Relaxed point defects in GaZnPS (Pmn21)

Each is one defect in a periodic cell, named by the atoms that it adds and removes. Nearby atoms may have rearranged, and its site needn't be the most stable one. Unless it was free, the lattice is the bulk crystal's, which may come from another functional.

Zn in place of one P atom (Ga12P11S12Zn13, charge +2, atomic moments summing to 0.6 μB), relaxed in r2SCAN:
48
Lattice="3.8321 -7.6756 5.4298 3.8321 -7.6756 -5.4298 7.6641 7.6756 0" pbc="T T T"
S 5.8 -2.955 -4.104
P 5.659 -6.657 -4.045
S 9.602 -2.895 -4.035
Ga 5.911 -0.992 -2.92
Ga 9.596 -0.911 -2.765
Ga 5.738 -8.564 -2.704
Zn 5.776 -4.795 -2.657
Zn 9.582 -4.826 -2.697
Zn 9.554 2.836 -2.692
Zn 3.936 -0.807 -1.457
P 7.666 -8.669 -1.412
P 7.689 -0.996 -1.406
P 11.487 -0.986 -1.386
S 7.653 -12.466 -1.326
S 7.683 -4.791 -1.304
S 11.493 -4.782 -1.313
S 3.841 -4.742 -1.312
S 7.666 2.89 -1.314
Ga 7.692 -6.778 -0.06
Ga 7.661 0.913 -0.065
Ga 7.633 -14.41 -0.027
Zn 7.687 -10.516 -0.013
Zn 11.561 -10.51 -0.029
Ga 3.805 -6.772 -0.036
Ga 11.513 -6.76 -0.044
Zn 7.725 -2.841 -0.004
Zn 11.482 -2.842 0.013
Zn 7.648 4.823 -0.004
Ga 3.746 1.082 0.169
Zn 3.826 -3.197 0.352
P 5.774 -6.653 1.289
P 9.592 -6.693 1.285
P 13.403 -6.676 1.318
P 5.768 0.983 1.301
P 9.568 0.994 1.299
S 5.785 -10.55 1.416
S 1.874 -2.861 1.429
S 5.795 -2.862 1.409
S 9.598 -2.902 1.421
Ga 5.491 -8.569 2.513
Zn 9.599 -4.867 2.727
Ga 5.75 -0.879 2.704
Ga 9.557 -0.905 2.651
Zn 9.554 2.818 2.745
Zn 5.741 -4.839 2.76
P 7.675 -0.978 4.012
P 11.473 -0.975 4.046
S 7.67 -4.814 4.105

Zn in place of one P atom (Ga12P11S12Zn13, charge -2, atomic moments summing to 0.6 μB), loosely relaxed in r2SCAN:
48
Lattice="3.8321 -7.6756 5.4298 3.8321 -7.6756 -5.4298 7.6641 7.6756 0" pbc="T T T"
P 5.713 -6.68 -4.066
S 5.816 -2.963 -4.132
S 9.604 -2.903 -4.038
Ga 9.609 -0.908 -2.76
Ga 5.733 -8.581 -2.726
Zn 5.692 -4.813 -2.691
Zn 9.578 -4.848 -2.701
Ga 5.727 -0.989 -2.749
Zn 9.577 2.842 -2.736
Zn 3.818 -1.059 -1.49
P 7.714 -0.995 -1.453
P 7.663 -8.682 -1.415
P 11.492 -0.976 -1.41
S 7.655 -4.8 -1.318
S 11.501 -4.804 -1.338
S 3.791 -4.706 -1.299
S 7.658 2.871 -1.336
Ga 7.681 -14.495 -0.051
Zn 11.539 -10.581 -0.054
Ga 3.816 -6.724 -0.071
Ga 7.645 0.878 -0.055
Zn 7.676 -10.541 0.007
Ga 7.663 -6.788 -0.018
Ga 11.496 -6.777 -0.049
Zn 7.657 -2.821 -0.016
Zn 11.454 -2.845 -0.028
Zn 7.665 4.851 -0.035
Ga 3.822 0.685 0.057
Zn 3.842 -2.736 0.173
S 5.691 -10.638 1.285
P 5.709 -6.713 1.257
P 9.613 -6.74 1.271
P 13.426 -6.702 1.286
P 5.776 0.979 1.346
P 9.564 0.976 1.284
S 9.571 -2.928 1.39
S 1.866 -2.904 1.455
S 5.809 -2.919 1.468
Ga 5.759 -8.646 2.65
Zn 5.817 -4.921 2.739
Zn 9.554 -4.915 2.707
Ga 5.765 -0.91 2.706
Ga 9.545 -0.925 2.656
Zn 9.584 2.802 2.73
P 7.666 -1.006 4.021
P 11.447 -1.001 3.953
S 7.702 -4.888 4.141
S 3.861 -4.828 4.093

Zn in place of one Ga atom (Ga11P12S12Zn13, charge -1), loosely relaxed in r2SCAN:
48
Lattice="3.8321 -7.6756 5.4298 3.8321 -7.6756 -5.4298 7.6641 7.6756 0" pbc="T T T"
P 5.741 -6.689 -4.122
S 5.753 -2.89 -4.013
S 9.585 -2.892 -4.017
Ga 5.763 -8.559 -2.754
Ga 9.575 -0.884 -2.752
Zn 5.751 -4.872 -2.699
Zn 9.585 -4.844 -2.69
Ga 5.743 -0.912 -2.735
Zn 9.564 2.803 -2.705
P 7.672 -8.657 -1.399
P 3.826 -0.982 -1.404
P 7.663 -0.988 -1.4
P 11.5 -0.985 -1.413
S 7.671 -12.433 -1.33
S 3.833 -4.79 -1.297
S 7.67 -4.788 -1.293
S 11.502 -4.792 -1.304
S 7.659 2.88 -1.296
Zn 7.662 -14.436 -0.048
Zn 7.673 -10.521 -0.003
Zn 11.497 -10.506 0.021
Ga 3.83 -6.773 -0.024
Ga 7.658 -6.772 -0.021
Ga 11.512 -6.773 0
Zn 3.825 -2.826 0.02
Zn 7.666 -2.828 0.021
Zn 11.505 -2.831 0.016
Ga 3.818 0.897 0.009
Ga 7.669 0.901 -0.02
Zn 7.656 4.864 -0.005
P 5.746 -6.692 1.315
P 9.576 -6.699 1.31
P 13.421 -6.695 1.305
P 5.759 0.985 1.315
P 9.582 0.983 1.318
S 5.763 -10.575 1.406
S 1.91 -2.883 1.406
S 5.755 -2.881 1.407
S 9.585 -2.907 1.401
Ga 5.724 -8.598 2.696
Zn 9.575 -4.856 2.74
Zn 5.726 -4.841 2.742
Ga 5.756 -0.904 2.697
Ga 9.601 -0.921 2.692
Zn 9.602 2.84 2.741
P 7.671 -0.983 4.028
P 11.491 -0.984 4.014
S 7.667 -4.797 4.135

Ga in place of one S atom (Ga13P12S11Zn12, charge +1), relaxed in r2SCAN:
48
Lattice="3.8321 -7.6756 5.4298 3.8321 -7.6756 -5.4298 7.6641 7.6756 0" pbc="T T T"
P 5.741 -6.658 -4.096
P 9.6 0.931 -4.096
S 9.623 -2.925 -4.026
Zn 5.962 -4.645 -2.858
Ga 5.773 -0.89 -2.755
Zn 9.233 2.8 -2.847
Ga 5.727 -8.549 -2.7
Zn 9.633 -4.872 -2.69
Ga 9.587 -0.978 -2.719
Ga 4.061 -4.878 -1.46
P 3.819 -0.969 -1.45
P 7.653 -8.664 -1.401
P 7.664 -0.997 -1.401
P 11.481 -1.035 -1.37
S 7.67 -12.469 -1.3
S 7.731 -4.781 -1.31
S 11.524 -4.808 -1.278
S 7.614 2.884 -1.26
Ga 7.677 -14.425 -0.026
Zn 7.685 -10.516 0.002
Zn 11.585 -10.514 -0.024
Ga 3.656 -6.779 -0.02
Ga 7.643 -6.767 -0.037
Ga 11.476 -6.785 -0.017
Zn 11.498 -2.871 0.048
Zn 7.698 -2.837 0.016
Ga 3.822 0.925 -0.014
Ga 7.645 0.866 -0.001
Zn 7.702 4.871 0.031
Zn 3.856 -2.554 0.187
S 9.664 -10.45 1.284
P 5.696 -6.684 1.257
P 9.566 -6.676 1.309
P 5.736 0.962 1.315
S 5.785 -10.581 1.439
S 1.941 -2.891 1.432
S 5.768 -2.905 1.408
S 9.593 -2.892 1.435
P 9.514 0.942 1.382
Ga 5.709 -8.558 2.666
Zn 5.728 -4.887 2.726
Zn 9.531 -4.85 2.733
Ga 5.746 -0.905 2.715
Ga 9.568 -0.928 2.724
Zn 9.587 2.808 2.756
P 7.667 -0.996 4.037
P 11.498 -0.973 4.039
S 7.646 -4.801 4.114

Ga in place of one S atom (Ga13P12S11Zn12, charge +3), relaxed in r2SCAN:
48
Lattice="3.8321 -7.6756 5.4298 3.8321 -7.6756 -5.4298 7.6641 7.6756 0" pbc="T T T"
P 5.716 -6.715 -4.099
S 9.596 -2.879 -4.009
S 5.761 -2.837 -4.018
Zn 6.202 -4.763 -2.919
Ga 5.799 -8.624 -2.7
Zn 9.636 -4.819 -2.678
Ga 9.521 -0.961 -2.72
Ga 5.762 -0.873 -2.716
Ga 3.82 -5.956 -2.275
P 7.69 -8.653 -1.376
P 7.648 -0.975 -1.373
P 11.496 -0.977 -1.419
P 3.826 -0.942 -1.396
S 7.667 -12.441 -1.286
S 7.729 -4.778 -1.254
S 11.523 -4.753 -1.274
S 7.604 2.922 -1.268
Ga 7.656 -14.416 -0.092
Zn 7.689 -10.504 0.02
Zn 11.527 -10.452 0.028
Ga 7.692 -6.775 -0.012
Ga 11.437 -6.728 -0.032
Zn 7.669 -2.803 0.044
Ga 7.654 0.916 -0.029
Ga 3.89 0.978 -0.035
Zn 7.664 4.887 0.037
Zn 11.47 -2.843 0.071
Ga 3.833 -6.99 0.227
Zn 3.851 -2.471 0.284
P 13.441 -6.705 1.341
P 5.794 -6.644 1.337
P 5.766 1.012 1.336
P 9.545 1.012 1.348
S 5.766 -10.499 1.397
P 9.581 -6.658 1.353
S 1.915 -2.895 1.427
S 5.771 -2.871 1.438
S 9.573 -2.86 1.43
Zn 12.948 -4.749 2.493
Ga 5.732 -8.546 2.727
Ga 5.765 -0.873 2.713
Ga 9.569 -0.898 2.712
Zn 5.73 -4.81 2.775
Zn 9.508 -4.805 2.756
Zn 9.594 2.843 2.779
P 11.487 -0.973 4.031
P 7.671 -0.946 4.049
S 7.631 -4.738 4.157

Ga in place of one S atom (Ga13P12S11Zn12, charge +5), loosely relaxed in r2SCAN:
48
Lattice="3.8321 -7.6756 5.4298 3.8321 -7.6756 -5.4298 7.6641 7.6756 0" pbc="T T T"
P 5.713 -6.759 -4.127
P 9.624 0.98 -4.083
S 9.597 -2.873 -4.025
S 5.743 -2.828 -4.005
Zn 6.209 -4.751 -2.95
Zn 9.127 2.951 -2.904
Ga 5.864 -8.7 -2.705
Zn 9.616 -4.78 -2.673
Ga 9.455 -1.001 -2.725
Ga 5.767 -0.858 -2.717
Ga 3.85 -6.488 -2.604
P 7.627 -0.972 -1.353
P 11.492 -0.969 -1.436
P 3.835 -0.919 -1.384
S 7.665 -12.421 -1.29
P 7.72 -8.645 -1.349
P 11.523 -8.572 -1.33
S 7.709 -4.774 -1.27
S 11.52 -4.693 -1.29
S 7.608 2.926 -1.26
Ga 7.643 -14.401 -0.169
Ga 11.333 -6.643 -0.061
Ga 3.971 1.017 -0.076
Zn 7.689 -10.502 0.031
Ga 7.663 -6.75 -0.021
Zn 7.657 -2.809 0.044
Ga 7.646 0.929 -0.03
Zn 7.676 4.891 0.044
Zn 11.504 -10.435 0.051
Zn 11.483 -2.864 0.15
Ga 3.817 -7.04 0.32
Zn 3.896 -2.437 0.312
P 5.786 -6.638 1.349
S 5.78 -10.49 1.419
P 9.545 -6.623 1.378
S 1.937 -2.918 1.414
S 9.564 -2.843 1.431
P 5.783 1.044 1.359
P 9.524 1.02 1.356
S 5.806 -2.844 1.481
Ga 9.559 -0.894 2.723
Ga 5.773 -0.845 2.724
Ga 5.742 -8.533 2.752
Zn 5.724 -4.795 2.78
Zn 9.503 -4.767 2.78
Zn 9.604 2.849 2.786
P 11.486 -0.986 4.026
S 7.624 -4.699 4.166

Ga in place of one S atom (Ga13P12S11Zn12, charge -1, atomic moments summing to 1.1 μB), loosely relaxed in r2SCAN:
48
Lattice="3.8321 -7.6756 5.4298 3.8321 -7.6756 -5.4298 7.6641 7.6756 0" pbc="T T T"
P 5.76 -6.667 -4.108
S 9.612 -2.915 -4.03
Ga 5.72 -8.561 -2.716
Zn 9.605 -4.866 -2.688
Zn 5.806 -4.731 -2.747
Ga 5.756 -0.906 -2.749
Ga 9.591 -0.933 -2.741
Zn 9.503 2.827 -2.727
P 7.654 -8.65 -1.399
Ga 3.889 -4.753 -1.362
P 3.846 -0.959 -1.409
P 7.666 -0.993 -1.406
P 11.473 -1.034 -1.392
S 7.671 -12.463 -1.303
S 7.719 -4.784 -1.301
S 11.517 -4.816 -1.302
S 7.625 2.877 -1.3
Ga 3.74 -6.739 -0.081
Ga 7.674 -14.437 -0.011
Zn 7.665 -10.501 0.019
Zn 11.542 -10.502 -0.002
Ga 7.628 -6.761 -0.014
Ga 11.487 -6.784 -0.022
Zn 11.489 -2.856 0.009
Zn 3.878 -2.762 0.043
Zn 7.671 -2.837 0.024
Ga 3.822 0.912 -0.03
Ga 7.67 0.89 -0.008
Zn 7.71 4.841 0.02
S 9.638 -10.497 1.327
P 5.705 -6.719 1.301
P 9.569 -6.688 1.306
P 13.405 -6.712 1.311
P 5.745 0.972 1.308
S 5.733 -10.549 1.385
S 1.943 -2.868 1.431
S 5.776 -2.874 1.441
S 9.591 -2.898 1.424
P 9.562 0.939 1.354
Ga 5.758 -8.584 2.687
Zn 5.739 -4.875 2.71
Zn 9.545 -4.857 2.737
Ga 5.747 -0.901 2.709
Ga 9.57 -0.918 2.716
Zn 9.589 2.82 2.719
P 7.661 -0.99 4.039
P 11.504 -0.983 4.036
S 7.649 -4.782 4.123

Ga in place of one S atom (Ga13P12S11Zn12, charge -3), loosely relaxed in r2SCAN:
48
Lattice="3.8321 -7.6756 5.4298 3.8321 -7.6756 -5.4298 7.6641 7.6756 0" pbc="T T T"
P 5.767 -6.686 -4.117
S 5.77 -2.868 -4.062
S 9.571 -2.894 -4.008
Ga 5.667 -8.547 -2.687
Zn 9.595 -4.86 -2.679
Ga 5.717 -0.948 -2.718
Ga 9.563 -0.887 -2.721
Zn 5.685 -4.861 -2.622
Zn 9.593 2.835 -2.647
P 7.625 -8.649 -1.372
P 7.638 -0.994 -1.382
P 11.427 -0.99 -1.364
S 7.646 -12.468 -1.281
S 7.749 -4.801 -1.267
S 11.504 -4.82 -1.293
Ga 3.801 -4.629 -1.341
P 3.848 -1.019 -1.345
S 7.544 2.87 -1.3
Ga 3.812 -6.615 -0.141
Ga 7.646 -14.453 0.028
Zn 11.481 -10.483 0.028
Ga 7.617 -6.766 0.029
Ga 11.468 -6.799 -0.013
Zn 7.618 -2.849 0.037
Zn 11.436 -2.829 -0.007
Ga 3.811 0.873 -0.05
Ga 7.665 0.911 0.006
Zn 7.674 4.82 0.024
Zn 7.628 -10.503 0.058
Zn 3.823 -2.881 0.116
P 9.558 -6.715 1.339
P 13.35 -6.694 1.311
P 5.729 0.974 1.319
P 9.585 0.956 1.332
S 5.659 -10.534 1.354
P 5.705 -6.752 1.353
S 9.551 -2.903 1.437
S 5.772 -2.85 1.512
S 1.869 -2.835 1.495
Ga 5.775 -8.622 2.726
Zn 5.712 -4.879 2.721
Ga 5.726 -0.89 2.736
Ga 9.555 -0.893 2.708
Zn 9.575 2.821 2.714
Zn 9.493 -4.867 2.761
P 7.645 -0.984 4.045
P 11.483 -0.989 4.049
S 7.602 -4.769 4.155

Ga in place of one S atom (Ga13P12S11Zn12, charge +2, atomic moments summing to 0.6 μB), loosely relaxed in r2SCAN:
48
Lattice="3.8321 -7.6756 5.4298 3.8321 -7.6756 -5.4298 7.6641 7.6756 0" pbc="T T T"
P 5.752 -6.736 -4.108
S 9.603 -2.894 -4.006
P 9.636 0.978 -4.049
Zn 6.104 -4.752 -2.937
Ga 5.763 -8.617 -2.692
Zn 9.608 -4.845 -2.677
Ga 9.574 -0.959 -2.699
Ga 5.776 -0.879 -2.733
Ga 3.832 -5.396 -2.001
P 7.681 -8.661 -1.389
P 3.833 -0.984 -1.427
P 7.663 -0.978 -1.385
P 11.5 -1.039 -1.393
S 7.667 -12.456 -1.278
S 7.688 -4.779 -1.276
S 11.516 -4.794 -1.278
S 7.608 2.912 -1.257
Ga 7.679 -14.421 -0.043
Zn 7.691 -10.51 0.011
Zn 11.558 -10.487 0.001
Ga 7.665 -6.777 -0.018
Ga 11.474 -6.745 0.001
Zn 11.462 -2.859 0.047
Zn 7.668 -2.812 0.033
Ga 3.871 0.919 -0.023
Ga 7.667 0.895 -0.007
Zn 7.674 4.89 0.043
Ga 3.799 -6.877 0.066
Zn 3.853 -2.51 0.263
P 5.754 -6.665 1.312
P 9.573 -6.659 1.339
P 5.763 0.99 1.329
P 9.563 0.984 1.344
S 5.755 -10.502 1.39
S 9.628 -10.489 1.358
S 1.926 -2.911 1.428
S 5.772 -2.882 1.445
S 9.572 -2.883 1.431
Zn 12.929 -4.745 2.482
Ga 5.721 -8.543 2.708
Ga 5.774 -0.877 2.731
Ga 9.579 -0.904 2.701
Zn 5.726 -4.847 2.761
Zn 9.507 -4.824 2.76
Zn 9.592 2.814 2.771
P 11.487 -0.968 4.039
P 7.695 -0.96 4.06
S 7.632 -4.786 4.151

Ga in place of one S atom (Ga13P12S11Zn12, charge -2, atomic moments summing to 0.6 μB), loosely relaxed in r2SCAN:
48
Lattice="3.8321 -7.6756 5.4298 3.8321 -7.6756 -5.4298 7.6641 7.6756 0" pbc="T T T"
P 5.755 -6.666 -4.082
S 5.775 -2.865 -4.064
S 9.569 -2.893 -4
Ga 5.69 -8.566 -2.698
Zn 9.609 -4.868 -2.683
Ga 5.734 -0.94 -2.736
Ga 9.562 -0.886 -2.722
Zn 5.791 -4.802 -2.593
Zn 9.485 2.914 -2.603
P 7.633 -8.663 -1.377
Ga 3.814 -4.735 -1.398
P 3.84 -0.986 -1.378
P 7.64 -0.992 -1.384
P 11.443 -1.017 -1.382
S 7.648 -12.465 -1.276
S 7.777 -4.8 -1.253
S 11.512 -4.822 -1.298
S 7.508 2.88 -1.276
Ga 3.814 -6.688 -0.101
Ga 7.644 -14.433 0.039
Zn 11.491 -10.492 0.023
Ga 7.625 -6.779 0.023
Ga 11.483 -6.788 -0.003
Zn 3.794 -2.808 0.044
Zn 7.639 -2.84 0.039
Zn 11.431 -2.842 -0.004
Ga 3.797 0.891 -0.019
Ga 7.661 0.902 0.006
Zn 7.657 4.834 0.034
Zn 7.626 -10.506 0.062
P 5.709 -6.745 1.348
P 9.562 -6.712 1.331
P 9.58 0.942 1.338
P 5.729 0.964 1.321
S 5.655 -10.52 1.369
P 13.366 -6.653 1.352
S 5.733 -2.885 1.45
S 9.555 -2.901 1.445
S 1.895 -2.87 1.456
Ga 5.749 -8.605 2.722
Zn 5.703 -4.883 2.727
Ga 5.721 -0.913 2.719
Ga 9.554 -0.901 2.72
Zn 9.581 2.803 2.726
Zn 9.477 -4.869 2.751
P 7.641 -0.989 4.046
P 11.48 -0.976 4.066
S 7.596 -4.783 4.152

Ga in place of one P atom (Ga13P11S12Zn12, charge -2), loosely relaxed in r2SCAN:
48
Lattice="3.8321 -7.6756 5.4298 3.8321 -7.6756 -5.4298 7.6641 7.6756 0" pbc="T T T"
P 5.748 -6.655 -4.083
S 5.789 -2.915 -4.075
S 9.598 -2.873 -4.03
Ga 5.757 -8.571 -2.752
Zn 5.702 -4.816 -2.678
Zn 9.578 -4.83 -2.695
Ga 5.713 -0.915 -2.725
Ga 9.602 -0.891 -2.74
Zn 9.575 2.851 -2.718
P 7.667 -8.659 -1.41
Ga 3.826 -1.05 -1.376
P 7.697 -0.97 -1.43
P 11.509 -0.987 -1.416
S 7.69 -12.485 -1.312
S 3.795 -4.812 -1.296
S 7.66 -4.776 -1.298
S 11.498 -4.777 -1.319
S 7.665 2.896 -1.313
Ga 3.829 0.877 -0.061
Ga 7.686 -14.468 -0.018
Zn 7.679 -10.515 0.016
Zn 11.51 -10.481 -0.003
Ga 3.827 -6.768 -0.05
Ga 7.659 -6.769 -0.01
Ga 11.489 -6.743 -0.039
Zn 7.649 -2.799 0.013
Zn 11.481 -2.83 -0.004
Ga 7.649 0.901 -0.027
Zn 7.692 4.872 0.002
Zn 3.842 -2.837 0.075
S 5.717 -10.6 1.332
P 5.718 -6.691 1.288
P 9.604 -6.69 1.286
P 13.417 -6.685 1.299
P 5.753 1.015 1.329
P 9.577 0.986 1.302
S 9.585 -2.881 1.403
S 1.893 -2.915 1.468
S 5.794 -2.914 1.469
Ga 5.779 -8.599 2.687
Zn 9.566 -4.859 2.722
Ga 5.746 -0.891 2.676
Ga 9.553 -0.893 2.693
Zn 9.583 2.815 2.748
Zn 5.809 -4.878 2.754
P 7.645 -0.954 4.021
P 11.465 -0.977 3.987
S 7.707 -4.735 4.14

Ga in place of one P atom (Ga13P11S12Zn12, charge -1, atomic moments summing to 0.6 μB), loosely relaxed in r2SCAN:
48
Lattice="3.8321 -7.6756 5.4298 3.8321 -7.6756 -5.4298 7.6641 7.6756 0" pbc="T T T"
P 5.728 -6.647 -4.073
S 5.795 -2.914 -4.086
S 9.586 -2.884 -4.018
Ga 5.778 -0.921 -2.768
Ga 9.607 -0.891 -2.751
Ga 5.75 -8.542 -2.719
Zn 5.718 -4.795 -2.683
Zn 9.578 -4.822 -2.675
Zn 9.576 2.833 -2.717
Ga 3.843 -0.981 -1.451
P 7.669 -8.663 -1.401
P 7.712 -0.967 -1.428
P 11.501 -0.96 -1.404
S 7.688 -12.471 -1.332
S 7.654 -4.78 -1.296
S 11.505 -4.777 -1.322
S 3.811 -4.748 -1.292
S 7.67 2.901 -1.316
Ga 7.692 -14.456 -0.047
Zn 7.68 -10.521 0.013
Zn 11.519 -10.526 -0.016
Ga 3.839 -6.751 -0.021
Ga 7.67 -6.771 -0.013
Ga 11.505 -6.748 -0.042
Zn 7.653 -2.802 -0.002
Zn 11.467 -2.825 -0.017
Ga 7.657 0.912 -0.037
Zn 7.646 4.865 0.002
Zn 3.788 -2.865 0.137
Ga 3.844 0.855 0.054
S 5.708 -10.622 1.324
P 5.745 -6.718 1.314
P 9.615 -6.686 1.282
P 13.436 -6.69 1.288
P 9.577 0.996 1.302
S 5.764 -2.878 1.437
S 9.574 -2.886 1.394
P 5.781 1.019 1.354
S 1.873 -2.87 1.454
Ga 5.718 -8.687 2.672
Zn 5.797 -4.873 2.738
Zn 9.578 -4.857 2.721
Ga 5.754 -0.881 2.706
Ga 9.543 -0.899 2.675
Zn 9.58 2.827 2.739
P 7.659 -0.976 4.031
P 11.443 -0.988 3.989
S 7.698 -4.811 4.135

Ga in place of one Zn atom (Ga13P12S12Zn11, charge +1), loosely relaxed in r2SCAN:
48
Lattice="3.8321 -7.6756 5.4298 3.8321 -7.6756 -5.4298 7.6641 7.6756 0" pbc="T T T"
P 5.752 -6.703 -4.112
S 5.711 -2.884 -4.049
S 9.573 -2.899 -4.026
Ga 5.72 -8.609 -2.752
Zn 5.734 -4.87 -2.686
Zn 9.576 -4.849 -2.696
Ga 5.74 -0.876 -2.723
Ga 9.575 -0.92 -2.748
Zn 9.589 2.807 -2.683
P 7.662 -8.657 -1.404
P 3.829 -0.99 -1.398
P 7.663 -0.993 -1.409
P 11.488 -0.984 -1.405
S 7.667 -12.436 -1.288
S 3.838 -4.792 -1.305
S 7.658 -4.798 -1.309
S 11.492 -4.791 -1.305
S 7.672 2.891 -1.313
Ga 7.658 -14.472 0.002
Ga 7.66 -10.504 0.007
Zn 11.514 -10.523 -0.006
Ga 3.818 -6.769 -0.027
Ga 11.492 -6.772 -0.033
Ga 7.656 -6.744 0.005
Zn 3.833 -2.837 0.017
Zn 7.668 -2.837 0.017
Zn 11.474 -2.836 -0.006
Ga 3.834 0.899 -0.018
Ga 7.658 0.906 -0.032
Zn 7.655 4.843 0.016
P 5.732 -6.679 1.317
P 9.584 -6.687 1.308
P 13.402 -6.698 1.313
P 5.748 0.979 1.316
P 9.575 0.981 1.313
S 5.784 -10.562 1.388
S 1.919 -2.894 1.405
S 5.75 -2.888 1.407
S 9.592 -2.894 1.405
Ga 5.756 -8.553 2.704
Zn 5.778 -4.827 2.731
Zn 9.586 -4.843 2.735
Ga 5.777 -0.921 2.677
Ga 9.583 -0.913 2.681
Zn 9.539 2.834 2.716
P 7.67 -0.992 4.026
P 11.496 -0.984 4.018
S 7.673 -4.804 4.13

Ga in place of one Zn atom (Ga13P12S12Zn11, charge -1), loosely relaxed in r2SCAN:
48
Lattice="3.8321 -7.6756 5.4298 3.8321 -7.6756 -5.4298 7.6641 7.6756 0" pbc="T T T"
P 5.748 -6.673 -4.108
S 9.68 -2.875 -4.015
S 6.145 -2.777 -3.863
Ga 9.572 -0.86 -2.772
Ga 5.803 -8.59 -2.699
Zn 5.772 -4.79 -2.725
Zn 9.563 -4.843 -2.701
Ga 5.81 -0.835 -2.719
Zn 9.529 2.891 -2.708
P 3.825 -0.951 -1.458
P 7.687 -0.957 -1.376
P 11.48 -0.936 -1.444
P 7.666 -8.874 -1.301
S 7.677 -4.862 -1.286
S 3.829 -4.747 -1.344
S 11.491 -4.747 -1.328
S 7.628 2.864 -1.277
Ga 3.826 -6.727 -0.056
Ga 7.65 -14.427 -0.039
Zn 11.641 -10.448 -0.011
Ga 7.686 -6.898 -0.048
Ga 11.494 -6.734 -0.048
Zn 7.615 -2.854 -0.027
Zn 3.831 -2.793 -0.028
Zn 11.362 -2.763 -0.018
Ga 3.816 0.915 -0.036
Ga 7.646 0.891 0.01
Zn 7.709 4.843 -0.003
Ga 7.704 -11.132 0.478
P 5.764 -6.693 1.251
P 9.593 -6.661 1.299
P 13.397 -6.634 1.295
P 5.719 0.963 1.331
P 9.573 0.991 1.281
S 1.943 -2.868 1.383
S 5.731 -2.878 1.37
S 9.487 -2.869 1.399
S 5.395 -10.476 1.53
Zn 5.799 -4.851 2.641
Ga 5.68 -8.523 2.696
Zn 9.563 -4.818 2.724
Ga 5.689 -0.941 2.73
Ga 9.581 -0.881 2.67
Zn 9.536 2.839 2.663
S 3.837 -4.995 3.858
P 7.669 -0.946 3.999
S 7.661 -4.763 4.125
P 11.464 -0.974 4.052
